Relaxed structures from a DFT study of a Si vacancy near the interface of SiO2 on the polar faces of 4H-SiC

They can include metastable forms and reference structures, such as a clean host or a free molecule. Learned potentials proposed many of the starting structures, and made any amorphous part.

A periodic cell (C91H8O63Si119, charge +1, net moment 1 μB), relaxed in r2SCAN:
281
Lattice="11.0972 0 0 -0.4268 11.089 0 -0.8096 0.6209 25.9901" pbc="T T T"
C 4.081 4.61 0.546
C 3.173 7.605 0.645
C 7.983 0.996 0.731
C 4.946 1.597 0.65
C 8.281 8.995 0.709
C 10.866 0.082 0.761
C 1.905 2.363 0.758
C 10.047 3.018 0.791
C 7.072 3.837 0.777
C 1.009 5.289 0.782
C 9.206 6.038 0.814
C 6.158 6.813 0.761
C 0.189 8.267 0.803
C 5.303 9.743 0.848
C 2.326 10.539 0.759
Si 3.641 2.868 1.233
Si 5.778 5.062 1.247
Si 6.618 2.12 1.329
Si 2.805 5.863 1.251
Si 1.893 8.805 1.349
Si 7.036 10.274 1.284
Si 1.471 0.642 1.375
Si 0.636 3.563 1.393
Si 8.779 4.282 1.373
Si -0.208 6.57 1.446
Si 7.87 7.29 1.351
Si 4.848 8.011 1.416
Si 9.989 9.475 1.376
Si 4.038 11.006 1.369
Si 9.653 1.331 1.492
C 6.628 2.116 3.215
C 3.659 2.926 3.15
C 8.765 4.317 3.245
C 7.847 7.271 3.228
C 1.887 8.814 3.235
C 7.011 10.256 3.202
C 4.035 11.024 3.244
C 1.48 0.673 3.256
C 9.62 1.361 3.326
C 0.672 3.628 3.269
C 2.908 5.943 3.253
C -0.21 6.564 3.295
C 4.772 7.91 3.321
C 9.989 9.5 3.257
Si 5.36 3.334 3.817
Si 7.506 5.545 3.848
Si 6.167 0.396 3.867
Si 3.196 1.177 3.863
Si 0.232 1.899 3.923
Si 8.326 2.597 3.885
Si 2.405 4.174 3.855
Si 10.476 4.841 3.898
Si 1.502 7.097 3.881
Si 9.581 7.786 3.897
Si 6.538 8.5 3.865
Si 3.575 9.301 3.888
Si 0.608 10.03 3.884
Si 8.716 10.722 3.904
C 4.149 6.634 3.988
C 4.382 6.407 5.538
C 6.161 0.422 5.75
C 5.314 3.4 5.696
C 2.34 4.136 5.744
C 7.423 5.59 5.709
C 6.572 8.564 5.743
C 3.179 1.187 5.755
C 0.197 1.903 5.791
C 8.297 2.626 5.757
C 10.435 4.852 5.767
C 1.463 7.094 5.759
C 9.566 7.807 5.768
C 3.582 9.327 5.767
C 0.607 10.039 5.774
C 8.713 10.753 5.778
Si 5.684 5.15 6.275
Si 1.473 0.676 6.408
Si 9.577 1.392 6.388
Si 6.588 2.143 6.368
Si 3.602 2.906 6.381
Si 0.633 3.632 6.386
Si 8.721 4.352 6.367
Si 2.739 5.869 6.366
Si -0.235 6.585 6.382
Si 7.848 7.336 6.361
Si 4.854 8.085 6.355
Si 1.888 8.813 6.406
Si 9.998 9.535 6.405
Si 7.005 10.281 6.399
Si 4.025 11.04 6.399
C 6.566 2.143 8.242
C 8.714 4.37 8.233
C 5.693 5.141 8.179
C -0.228 6.592 8.249
C 7.846 7.336 8.228
C 4.865 8.07 8.247
C 1.469 0.681 8.291
C 9.566 1.4 8.253
C 3.608 2.899 8.273
C 0.633 3.639 8.256
C 2.751 5.86 8.261
C 1.89 8.811 8.286
C 9.998 9.543 8.282
C 7 10.289 8.282
C 4.022 11.034 8.286
Si 6.968 3.881 8.811
Si 9.148 6.124 8.829
Si 7.861 0.93 8.914
Si 4.871 1.665 8.94
Si 1.9 2.413 8.925
Si 10.026 3.116 8.851
Si 4.018 4.626 8.905
Si 1.041 5.359 8.91
Si 6.144 6.844 8.876
Si 3.172 7.579 8.919
Si 0.183 8.312 8.912
Si 8.283 9.055 8.905
Si 5.293 9.793 8.919
Si 2.319 10.536 8.925
Si -0.676 11.276 8.914
C 10.036 3.108 10.708
C 6.965 3.868 10.665
C 9.147 6.131 10.673
C 7.863 0.936 10.82
C 1.896 2.422 10.827
C 4.025 4.623 10.811
C 1.04 5.356 10.816
C 6.15 6.841 10.772
C 3.178 7.58 10.82
C 0.179 8.307 10.795
C 8.281 9.056 10.795
C 5.295 9.793 10.82
C 2.314 10.537 10.807
C -0.682 11.286 10.8
C 4.867 1.663 10.862
Si 8.714 4.367 11.102
Si 1.459 0.688 11.417
Si 6.591 2.18 11.447
Si 5.755 5.107 11.388
Si -0.271 6.572 11.404
Si 7.865 7.309 11.392
Si 1.883 8.811 11.428
Si 9.999 9.554 11.405
Si 7.005 10.291 11.443
Si 9.572 1.438 11.458
Si 3.588 2.915 11.501
Si 0.591 3.634 11.46
Si 2.751 5.856 11.459
Si 4.887 8.071 11.466
Si 4.009 11.01 11.484
C 8.72 4.348 12.825
C 1.463 0.689 13.271
C 5.8 5.092 13.267
C -0.3 6.544 13.302
C 7.885 7.282 13.286
C 1.864 8.807 13.3
C 10.002 9.57 13.272
C 7.007 10.291 13.33
C 9.57 1.464 13.434
C 6.605 2.19 13.378
C 0.55 3.638 13.412
C 2.769 5.869 13.362
C 4.906 8.065 13.406
C 4.007 10.992 13.403
C 3.569 2.933 13.461
Si 7.62 5.449 13.803
Si 8.339 2.89 13.887
Si 10.178 4.803 13.856
Si 4.541 6.309 13.929
Si 1.406 7.083 13.905
Si 9.581 7.826 13.856
Si 0.605 10.057 13.896
Si 8.715 10.789 13.939
Si 6.156 0.441 13.969
Si 3.151 1.159 13.968
Si 0.212 1.885 14.002
Si 5.334 3.424 13.965
Si 6.648 8.538 13.971
Si 3.544 9.226 14.04
Si 2.232 4.207 14.051
C 8.701 4.418 15.151
H 1.247 7.155 15.352
O 9.522 7.958 15.486
O 0.661 10.226 15.541
O 6.052 0.456 15.584
O 2.947 1.042 15.599
O 5.502 3.634 15.595
O 4.782 6.172 15.557
O 6.975 8.577 15.603
O 8.72 10.533 15.571
O 0.418 1.673 15.662
O 1.98 4.491 15.668
O 3.32 8.948 15.656
Si 8.473 9.021 16.142
Si 1.522 0.559 16.232
H 8.682 4.459 16.238
Si 5.178 4.922 16.526
H 10.39 1.755 17.111
Si 2.391 5.139 17.108
O 2.433 6.755 17.102
Si 3.073 8.251 17.119
Si 6.215 0.753 17.151
O 7.436 1.794 17.331
O 3.872 4.572 17.413
O 6.271 5.289 17.654
O 8.749 8.969 17.708
O 1.645 0.429 17.832
O 4.874 1.447 17.758
O 4.535 8.183 17.792
O 6.08 10.405 17.857
O 10.003 1.526 17.968
O 2.086 9.116 18.068
O 1.499 4.588 18.343
Si 8.597 2.158 18.397
O 8.724 3.779 18.529
Si 5.577 9.07 18.636
O 8.953 6.49 18.708
Si 8.388 7.995 18.944
Si 1.477 10.337 18.942
O 6.775 8.068 19.048
Si 4.554 2.219 19.152
O 2.99 2.601 19.288
Si 5.88 5.046 19.251
O 5.488 3.489 19.408
Si 8.7 5.085 19.49
Si 1.882 3.704 19.662
H 4.826 5.939 19.723
O 0.064 10.026 19.654
O 8.152 1.457 19.792
O 4.859 9.567 19.983
O 7.223 5.24 20.138
O 0.525 3.005 20.21
O 2.506 10.679 20.17
O 4.97 1.176 20.31
O 9.041 8.602 20.28
O 9.794 4.879 20.658
Si 4.058 10.773 20.67
Si 10.091 9.701 20.817
O 2.444 4.644 20.894
Si 8.671 1.171 21.288
Si -0.522 3.612 21.302
O 9.263 10.996 21.329
O 9.517 2.485 21.746
O 1.086 6.711 21.761
O -0.229 9.027 22.076
O 7.36 0.919 22.235
Si 1.658 5.249 22.179
O 4.513 10.667 22.229
O 0.408 4.234 22.508
Si 0.217 7.647 22.753
Si 5.627 11.502 23.071
O 10.01 6.783 23.221
O 2.537 5.507 23.529
O 5.242 1.552 23.86
O 8.9 4.446 24.127
O 1.157 7.931 24.053
O 9.814 2.005 24.32
O 4.101 3.677 24.251
O 5.101 5.951 24.348
O 3.949 8.141 24.307
O 6.687 8.2 24.338
O 8.708 10.351 24.342
O 6.148 10.607 24.308
O 0.016 11.176 24.339
O 2.621 1.562 24.369
O 2.439 10.102 24.366
Si 9.659 5.865 24.491
Si 3.683 5.158 24.61
Si 4.078 2.173 24.754
Si 2.454 8.543 24.784
Si 7.317 9.649 24.846
Si 5.326 7.475 24.854
Si 1.514 11.291 24.905
Si 9.652 11.59 24.883
Si 8.846 3.092 25.046
O 7.492 2.1 25.325
O -0.021 5.684 25.324
O 8.6 6.749 25.363
H 1.013 3 25.653
H 6.273 4.467 25.669
H -0.641 8.838 25.698
H 4.444 10.317 25.745

A periodic cell (C91H8O63Si119, charge +2), relaxed in r2SCAN:
281
Lattice="11.0972 0 0 -0.4268 11.089 0 -0.8096 0.6209 25.9901" pbc="T T T"
C 4.047 4.644 0.509
C 4.924 1.664 0.642
C 7.952 1.093 0.726
C 3.186 7.648 0.677
C 8.272 9.055 0.706
C 10.841 0.133 0.761
C 1.869 2.4 0.758
C 9.999 3.088 0.796
C 0.991 5.329 0.779
C 9.189 6.095 0.822
C 6.133 6.898 0.771
C 0.185 8.307 0.799
C 5.31 9.866 0.786
C 2.312 10.582 0.757
C 6.988 3.954 0.855
Si 3.608 2.906 1.223
Si 2.805 5.861 1.22
Si 7.047 10.37 1.24
Si 6.579 2.213 1.348
Si 7.859 7.347 1.345
Si 4.883 8.156 1.32
Si 1.889 8.842 1.333
Si 4.023 11.084 1.34
Si 1.446 0.677 1.372
Si 0.596 3.601 1.385
Si 8.72 4.354 1.402
Si 5.658 5.172 1.355
Si -0.216 6.608 1.445
Si 9.984 9.52 1.366
Si 9.629 1.395 1.487
C 6.582 2.191 3.235
C 3.602 2.888 3.162
C 7.849 7.329 3.224
C 1.94 8.79 3.218
C 7.036 10.357 3.166
C 4.045 11.059 3.221
C 1.461 0.667 3.255
C 9.595 1.41 3.324
C 0.614 3.632 3.265
C 8.69 4.396 3.275
C 5.519 5.239 3.304
C 2.975 5.858 3.264
C -0.172 6.575 3.297
C 10.006 9.523 3.251
Si 6.653 8.641 3.818
Si 3.594 9.372 3.842
Si 6.17 0.461 3.863
Si 3.164 1.172 3.863
Si 0.204 1.901 3.927
Si 8.291 2.655 3.898
Si 5.263 3.357 3.88
Si 2.336 4.08 3.866
Si 10.43 4.86 3.905
Si 7.375 5.626 3.897
Si 1.557 7.068 3.9
Si 9.604 7.811 3.897
Si 0.621 10.03 3.886
Si 8.743 10.77 3.899
C 4.334 5.902 3.979
C 4.416 6.222 5.481
C 6.166 0.408 5.741
C 5.3 3.348 5.749
C 2.323 4.087 5.745
C 6.568 8.546 5.685
C 3.613 9.273 5.709
C 3.178 1.151 5.754
C 0.19 1.881 5.792
C 8.289 2.625 5.77
C 10.435 4.842 5.773
C 7.435 5.588 5.757
C 1.483 7.066 5.763
C 9.576 7.799 5.765
C 0.619 10.017 5.768
C 8.715 10.742 5.769
Si 5.733 5.075 6.342
Si 4.871 8.02 6.29
Si 1.472 0.656 6.415
Si 9.569 1.385 6.396
Si 6.587 2.121 6.391
Si 3.601 2.866 6.413
Si 0.617 3.607 6.399
Si 8.726 4.348 6.386
Si 2.73 5.814 6.365
Si -0.231 6.567 6.387
Si 7.863 7.312 6.365
Si 1.896 8.784 6.394
Si 10.004 9.523 6.407
Si 7.005 10.274 6.392
Si 4.041 11.015 6.389
C 8.721 4.347 8.247
C 5.705 5.101 8.213
C -0.22 6.572 8.246
C 7.851 7.325 8.225
C 4.871 8.015 8.191
C 1.471 0.657 8.29
C 9.567 1.378 8.257
C 6.573 2.11 8.257
C 3.604 2.864 8.29
C 0.632 3.613 8.262
C 2.762 5.824 8.251
C 1.906 8.787 8.268
C 10.005 9.525 8.277
C 7.004 10.259 8.269
C 4.027 10.997 8.269
Si 6.983 3.845 8.836
Si 9.154 6.103 8.835
Si 7.866 0.902 8.924
Si 4.876 1.632 8.949
Si 1.898 2.386 8.94
Si 10.028 3.092 8.865
Si 4.024 4.589 8.921
Si 1.044 5.332 8.913
Si 6.155 6.812 8.878
Si 3.18 7.546 8.906
Si 0.191 8.291 8.909
Si 8.291 9.034 8.909
Si 5.298 9.755 8.899
Si 2.323 10.51 8.922
Si -0.673 11.255 8.92
C 10.041 3.083 10.716
C 6.972 3.839 10.68
C 9.152 6.11 10.674
C 7.869 0.908 10.822
C 1.898 2.397 10.832
C 4.029 4.596 10.817
C 1.046 5.332 10.814
C 6.156 6.817 10.768
C 3.187 7.553 10.805
C 0.188 8.285 10.788
C 8.289 9.033 10.793
C 5.3 9.76 10.801
C 2.32 10.512 10.799
C -0.676 11.263 10.8
C 4.872 1.633 10.863
Si 8.721 4.344 11.111
Si 1.464 0.662 11.421
Si 5.761 5.081 11.395
Si -0.265 6.551 11.407
Si 7.871 7.288 11.396
Si 1.891 8.786 11.426
Si 10.007 9.532 11.408
Si 7.01 10.264 11.444
Si 9.578 1.413 11.467
Si 6.597 2.151 11.458
Si 3.592 2.887 11.509
Si 0.595 3.61 11.469
Si 2.757 5.831 11.461
Si 4.893 8.044 11.466
Si 4.015 10.98 11.482
C 8.728 4.328 12.832
C 1.47 0.665 13.269
C 5.806 5.07 13.268
C -0.294 6.523 13.302
C 7.89 7.26 13.286
C 1.872 8.784 13.295
C 10.009 9.547 13.27
C 7.01 10.267 13.327
C 9.576 1.441 13.434
C 6.611 2.166 13.382
C 0.557 3.616 13.413
C 2.775 5.848 13.36
C 4.912 8.042 13.401
C 4.015 10.966 13.398
C 3.576 2.909 13.462
Si 7.626 5.427 13.809
Si 8.346 2.868 13.893
Si 10.185 4.782 13.863
Si 4.547 6.287 13.931
Si 1.413 7.061 13.907
Si 9.586 7.804 13.86
Si 0.612 10.033 13.897
Si 8.72 10.766 13.939
Si 6.161 0.417 13.973
Si 3.158 1.134 13.968
Si 0.219 1.862 14.004
Si 5.341 3.402 13.97
Si 6.654 8.516 13.974
Si 3.55 9.202 14.041
Si 2.239 4.185 14.054
C 8.708 4.397 15.157
H 1.253 7.136 15.353
O 9.526 7.938 15.487
O 0.668 10.204 15.54
O 6.052 0.436 15.586
O 2.957 1.015 15.596
O 5.509 3.616 15.597
O 4.79 6.154 15.555
O 6.98 8.557 15.603
O 8.724 10.512 15.567
O 0.428 1.652 15.659
O 1.986 4.474 15.666
O 3.327 8.928 15.654
Si 8.478 9.003 16.146
Si 1.531 0.538 16.232
H 8.688 4.439 16.243
Si 5.184 4.905 16.529
H 10.403 1.751 17.118
Si 2.396 5.125 17.108
O 2.443 6.741 17.097
Si 3.08 8.237 17.123
Si 6.219 0.742 17.154
O 7.441 1.786 17.322
O 3.876 4.554 17.411
O 6.276 5.278 17.653
O 8.757 8.962 17.711
O 4.879 1.438 17.761
O 4.543 8.175 17.795
O 1.227 11.506 17.831
O 6.088 10.396 17.861
O 10.007 1.518 17.969
O 2.088 9.102 18.067
O 1.499 4.574 18.338
Si 8.6 2.158 18.388
O 8.732 3.78 18.513
Si 5.586 9.061 18.639
O 8.963 6.487 18.704
Si 8.398 7.99 18.949
Si 1.483 10.325 18.941
O 6.786 8.062 19.055
Si 4.561 2.213 19.155
O 2.998 2.599 19.299
Si 5.888 5.038 19.252
O 5.499 3.48 19.41
Si 8.707 5.081 19.481
Si 1.886 3.7 19.661
H 4.833 5.93 19.723
O 0.068 10.028 19.654
O 8.151 1.472 19.789
O 4.869 9.556 19.988
O 7.232 5.233 20.135
O 0.534 2.998 20.22
O 2.511 10.665 20.17
O 4.975 1.168 20.314
O 9.058 8.592 20.287
O 9.8 4.875 20.65
Si 4.063 10.764 20.666
Si -1.004 9.709 20.815
O 2.436 4.661 20.885
Si 8.671 1.181 21.28
Si -0.517 3.613 21.3
O 9.249 10.996 21.324
O 9.527 2.484 21.754
O 1.087 6.737 21.769
O -0.217 9.063 22.09
O 7.357 0.941 22.232
Si 1.653 5.266 22.168
O 4.515 10.662 22.23
O 0.405 4.252 22.507
Si 0.221 7.677 22.755
Si 5.62 11.523 23.054
O 10.008 6.828 23.229
O 2.535 5.526 23.517
O 5.216 1.555 23.852
O 8.867 4.51 24.124
O 1.157 7.949 24.075
O 4.147 3.725 24.238
O 9.755 2.061 24.339
O 3.949 8.217 24.298
O 6.69 8.237 24.348
O 8.711 10.392 24.343
O 6.152 10.65 24.31
O -0.003 11.26 24.335
O 2.61 1.624 24.376
O 5.084 6.014 24.372
O 2.409 10.151 24.369
Si 9.65 5.911 24.491
Si 3.676 5.191 24.603
Si 4.078 2.223 24.737
Si 2.452 8.592 24.772
Si 7.32 9.69 24.837
Si 5.314 7.537 24.853
Si 1.494 11.353 24.896
Si 9.628 11.65 24.879
Si 8.794 3.165 25.045
O 7.418 2.214 25.328
O -0.031 5.698 25.328
O 8.616 6.809 25.379
H 0.975 3.033 25.652
H 6.167 4.612 25.748
H -0.645 8.873 25.694
H 4.459 10.454 25.681

A periodic cell (C91H8O63Si119, charge +2), relaxed in r2SCAN:
281
Lattice="11.0972 0 0 -0.4268 11.089 0 -0.8096 0.6209 25.9901" pbc="T T T"
C 4.077 4.61 0.537
C 4.946 1.597 0.649
C 3.169 7.609 0.628
C 7.983 0.998 0.73
C 8.281 8.996 0.705
C 10.867 0.084 0.757
C 1.905 2.364 0.756
C 10.047 3.019 0.792
C 7.073 3.836 0.774
C 1.009 5.29 0.777
C 9.206 6.039 0.812
C 6.159 6.819 0.752
C 0.188 8.268 0.799
C 2.326 10.54 0.755
C 5.303 9.739 0.85
Si 3.641 2.865 1.226
Si 5.777 5.068 1.192
Si 2.809 5.87 1.222
Si 6.616 2.119 1.327
Si 7.873 7.293 1.344
Si 1.891 8.809 1.334
Si 7.039 10.273 1.278
Si 1.47 0.643 1.369
Si 0.636 3.563 1.389
Si 8.782 4.283 1.37
Si -0.206 6.571 1.437
Si 4.839 8.006 1.392
Si 9.988 9.478 1.369
Si 4.038 11.005 1.36
Si 9.654 1.331 1.489
C 3.661 2.927 3.149
C 6.628 2.116 3.215
C 8.767 4.319 3.244
C 7.85 7.27 3.224
C 1.891 8.811 3.229
C 7.012 10.252 3.201
C 4.042 11.012 3.241
C 1.482 0.671 3.252
C 9.621 1.361 3.324
C 0.677 3.63 3.268
C 2.965 5.945 3.264
C -0.195 6.557 3.29
C 4.774 7.854 3.321
C 9.992 9.499 3.253
Si 5.36 3.325 3.827
Si 6.174 0.394 3.87
Si 3.193 1.172 3.866
Si 0.233 1.897 3.924
Si 8.328 2.597 3.887
Si 2.403 4.158 3.871
Si 10.478 4.835 3.901
Si 7.512 5.545 3.853
Si 1.486 7.117 3.898
Si 9.587 7.789 3.899
Si 6.556 8.503 3.877
Si 3.556 9.315 3.9
Si 0.604 10.034 3.884
Si 8.72 10.722 3.905
C 4.133 6.645 3.986
C 4.366 6.422 5.487
C 6.162 0.423 5.75
C 5.307 3.402 5.699
C 2.335 4.126 5.749
C 7.418 5.596 5.71
C 6.581 8.569 5.746
C 3.18 1.185 5.754
C 0.197 1.9 5.79
C 8.296 2.627 5.757
C 10.433 4.852 5.766
C 1.464 7.093 5.761
C 9.569 7.806 5.767
C 3.585 9.327 5.765
C 0.61 10.037 5.771
C 8.717 10.753 5.777
Si 5.696 5.138 6.287
Si 1.473 0.675 6.414
Si 9.578 1.392 6.393
Si 6.592 2.142 6.376
Si 3.6 2.899 6.394
Si 0.625 3.626 6.395
Si 8.721 4.349 6.374
Si 2.725 5.85 6.367
Si -0.24 6.581 6.391
Si 7.854 7.337 6.371
Si 4.872 8.1 6.355
Si 1.887 8.814 6.418
Si 10 9.536 6.411
Si 7.012 10.288 6.408
Si 4.029 11.045 6.406
C 6.565 2.143 8.244
C 8.713 4.371 8.234
C 5.687 5.146 8.174
C -0.228 6.592 8.249
C 7.848 7.337 8.23
C 4.865 8.066 8.238
C 1.468 0.681 8.291
C 9.566 1.4 8.254
C 3.607 2.897 8.276
C 0.632 3.638 8.258
C 2.755 5.86 8.253
C 1.891 8.811 8.287
C 9.999 9.544 8.282
C 7.001 10.29 8.284
C 4.022 11.034 8.286
Si 6.97 3.88 8.815
Si 9.148 6.124 8.836
Si 7.863 0.931 8.922
Si 4.871 1.664 8.948
Si 1.898 2.411 8.933
Si 10.025 3.115 8.859
Si 4.016 4.623 8.911
Si 1.04 5.358 8.914
Si 6.146 6.846 8.882
Si 3.172 7.58 8.922
Si 0.182 8.312 8.918
Si 8.284 9.057 8.913
Si 5.295 9.795 8.923
Si 2.318 10.537 8.931
Si -0.676 11.277 8.921
C 10.035 3.109 10.71
C 6.962 3.87 10.664
C 9.147 6.131 10.675
C 7.862 0.938 10.822
C 1.895 2.422 10.828
C 4.024 4.624 10.81
C 1.041 5.356 10.814
C 6.149 6.841 10.771
C 3.179 7.58 10.818
C 0.179 8.307 10.796
C 8.281 9.056 10.797
C 5.294 9.792 10.819
C 2.313 10.537 10.808
C -0.682 11.287 10.802
C 4.866 1.663 10.863
Si 8.713 4.368 11.107
Si 1.458 0.688 11.423
Si 5.754 5.108 11.393
Si -0.271 6.573 11.409
Si 7.866 7.31 11.397
Si 1.882 8.811 11.433
Si 9.999 9.555 11.411
Si 7.005 10.291 11.449
Si 9.572 1.439 11.466
Si 6.59 2.18 11.454
Si 3.587 2.915 11.507
Si 0.59 3.635 11.466
Si 2.751 5.856 11.464
Si 4.887 8.071 11.472
Si 4.008 11.009 11.489
C 8.718 4.348 12.828
C 1.462 0.69 13.272
C 5.799 5.092 13.267
C -0.301 6.544 13.303
C 7.884 7.282 13.287
C 1.864 8.807 13.301
C 10.002 9.57 13.274
C 7.006 10.292 13.331
C 9.569 1.464 13.436
C 6.604 2.19 13.379
C 0.549 3.638 13.412
C 2.769 5.87 13.363
C 4.905 8.065 13.406
C 4.007 10.991 13.404
C 3.568 2.933 13.461
Si 7.619 5.449 13.807
Si 8.338 2.89 13.892
Si 10.177 4.803 13.86
Si 4.54 6.309 13.933
Si 1.405 7.083 13.909
Si 9.58 7.826 13.86
Si 0.604 10.057 13.9
Si 8.714 10.789 13.943
Si 6.155 0.441 13.973
Si 3.15 1.159 13.971
Si 0.212 1.885 14.006
Si 5.333 3.425 13.969
Si 6.648 8.539 13.975
Si 3.543 9.226 14.045
Si 2.231 4.207 14.054
C 8.7 4.419 15.154
H 1.244 7.155 15.356
O 9.521 7.958 15.487
O 0.661 10.227 15.543
O 6.049 0.454 15.585
O 2.948 1.042 15.6
O 5.502 3.635 15.596
O 4.784 6.171 15.558
O 6.975 8.577 15.604
O 8.719 10.533 15.572
O 0.419 1.674 15.663
O 1.978 4.49 15.667
O 3.319 8.945 15.657
Si 8.473 9.021 16.147
Si 1.523 0.56 16.236
H 8.682 4.46 16.24
Si 5.177 4.921 16.531
H 10.396 1.757 17.124
Si 2.388 5.137 17.11
O 2.432 6.753 17.099
Si 3.071 8.249 17.122
Si 6.216 0.75 17.154
O 7.439 1.791 17.326
O 3.869 4.57 17.413
O 6.27 5.287 17.657
O 8.749 8.97 17.712
O 1.646 0.43 17.834
O 4.877 1.446 17.762
O 4.534 8.181 17.793
O 6.08 10.402 17.858
O 10.003 1.521 17.976
O 2.082 9.115 18.067
O 1.494 4.582 18.341
Si 8.595 2.158 18.395
O 8.724 3.78 18.523
Si 5.577 9.067 18.636
O 8.954 6.49 18.706
Si 8.387 7.993 18.945
Si 1.475 10.336 18.942
O 6.775 8.064 19.049
Si 4.555 2.218 19.155
O 2.989 2.596 19.288
Si 5.88 5.046 19.255
O 5.486 3.489 19.415
Si 8.699 5.085 19.486
Si 1.879 3.696 19.656
H 4.827 5.939 19.729
O 0.061 10.028 19.651
O 8.144 1.463 19.793
O 4.859 9.564 19.985
O 7.225 5.238 20.139
O 0.524 2.999 20.213
O 2.503 10.674 20.173
O 4.968 1.174 20.316
O 9.039 8.599 20.284
O 9.795 4.878 20.654
Si 4.056 10.77 20.667
Si 10.086 9.705 20.81
O 2.44 4.642 20.888
Si 8.668 1.173 21.283
Si -0.526 3.61 21.297
O 9.258 10.998 21.328
O 9.514 2.486 21.751
O 1.084 6.715 21.753
O -0.232 9.037 22.076
O 7.362 0.918 22.24
Si 1.65 5.249 22.164
O 4.509 10.662 22.23
O 0.402 4.238 22.507
Si 0.213 7.653 22.738
Si 5.625 11.498 23.063
O 10.011 6.788 23.219
O 2.533 5.51 23.518
O 5.243 1.546 23.863
O 1.153 7.934 24.044
O 8.893 4.453 24.134
O 9.817 2.011 24.322
O 4.11 3.68 24.254
O 5.1 5.955 24.349
O 3.951 8.148 24.296
O 6.696 8.198 24.334
O 8.709 10.354 24.341
O 6.143 10.605 24.311
O 0.015 11.178 24.336
O 2.617 1.573 24.372
O 2.444 10.112 24.36
Si 9.664 5.868 24.484
Si 3.679 5.159 24.587
Si 4.08 2.172 24.745
Si 5.328 7.485 24.833
Si 2.452 8.55 24.759
Si 7.318 9.653 24.836
Si 1.513 11.297 24.895
Si 9.651 11.594 24.874
Si 8.845 3.095 25.042
O 7.491 2.102 25.327
O -0.016 5.679 25.323
O 8.616 6.76 25.366
H 1.014 3.001 25.65
H 6.279 4.454 25.665
H -0.641 8.839 25.694
H 4.446 10.308 25.746
